Relaxed structures: Fm-3m Ir(110) on P4/mmm MnIr(112)

2 cells of Ir(110) on 1 of MnIr(112), with [001] along [1-10]; the film is strained by +0.7% and −2.7% in the plane and +0.5% along its normal. The learned potential PET-MAD placed the film on the substrate, for up to three pairs of terminations. DFT then relaxed up to 6 Å on each side of the interface, with the rest of the substrate held and the rest of the film rigid, and the same atoms of each slab alone.

The interface (27 Ir and 9 Mn atoms), relaxed in r2SCAN+rVV10:
36
Lattice="3.8584 0 0 0 5.2759 0 0 0 35.84" pbc="T T F"
Ir 0 1.902 6.593
Mn 0 4.54 6.593
Mn 1.929 0.675 7.909
Ir 1.929 3.313 7.909
Mn 0 2.086 9.225
Ir 0 4.724 9.225
Ir 1.929 0.859 10.54
Mn 1.929 3.497 10.54
Ir 0 2.27 11.856
Mn 0 4.908 11.856
Mn 1.929 1.036 13.166
Ir 1.929 3.677 13.178
Mn 0 2.448 14.489
Ir 0 5.095 14.484
Ir 1.929 1.216 15.806
Mn 1.929 3.862 15.805
Ir 0 2.613 17.112
Mn 0 5.246 17.128
Ir 1.929 1.314 18.489
Ir 1.929 3.951 18.456
Ir 0 2.636 19.844
Ir 0 5.273 19.835
Ir 1.929 1.313 21.182
Ir 1.929 3.952 21.189
Ir 0 2.632 22.558
Ir 0 5.272 22.564
Ir 1.929 1.315 23.931
Ir 1.929 3.952 23.931
Ir 0 2.634 25.254
Ir 0 5.271 25.254
Ir 1.931 1.314 26.635
Ir 1.931 3.952 26.635
Ir 0.004 2.633 28.036
Ir 0.004 5.271 28.036
Ir 1.935 1.314 29.245
Ir 1.935 3.952 29.245

The slab of P4/mmm MnIr(112) alone (9 Ir and 9 Mn atoms), relaxed in r2SCAN+rVV10:
18
Lattice="3.8584 0 0 0 5.2759 0 0 0 24" pbc="T T F"
Ir 0 1.902 6.737
Mn 0 4.54 6.737
Mn 1.929 0.675 8.053
Ir 1.929 3.313 8.053
Mn 0 2.086 9.368
Ir 0 4.724 9.368
Ir 1.929 0.859 10.684
Mn 1.929 3.497 10.684
Ir 0 2.27 12
Mn 0 4.908 12
Mn 1.929 1.037 13.328
Ir 1.929 3.684 13.294
Mn 0 2.448 14.607
Ir 0 5.085 14.617
Mn 1.929 3.877 15.936
Ir 1.929 1.237 15.984
Ir 0 2.627 17.104
Mn 0 5.26 17.276

The strained slab of Fm-3m Ir(110) alone (18 Ir atoms), relaxed in r2SCAN+rVV10:
18
Lattice="3.8584 0 0 0 5.2759 0 0 0 24" pbc="T T F"
Ir 1.927 1.293 6.685
Ir 1.927 3.932 6.685
Ir 3.856 2.612 7.891
Ir 3.856 5.25 7.891
Ir 1.927 1.294 9.31
Ir 1.927 3.932 9.31
Ir 3.856 2.612 10.649
Ir 3.856 5.25 10.649
Ir 1.927 1.294 12.008
Ir 1.927 3.931 12.008
Ir 3.857 2.613 13.331
Ir 3.857 5.25 13.331
Ir 1.928 1.293 14.713
Ir 1.928 3.931 14.713
Ir 0.001 2.612 16.113
Ir 0.001 5.25 16.113
Ir 1.932 1.293 17.322
Ir 1.932 3.931 17.322
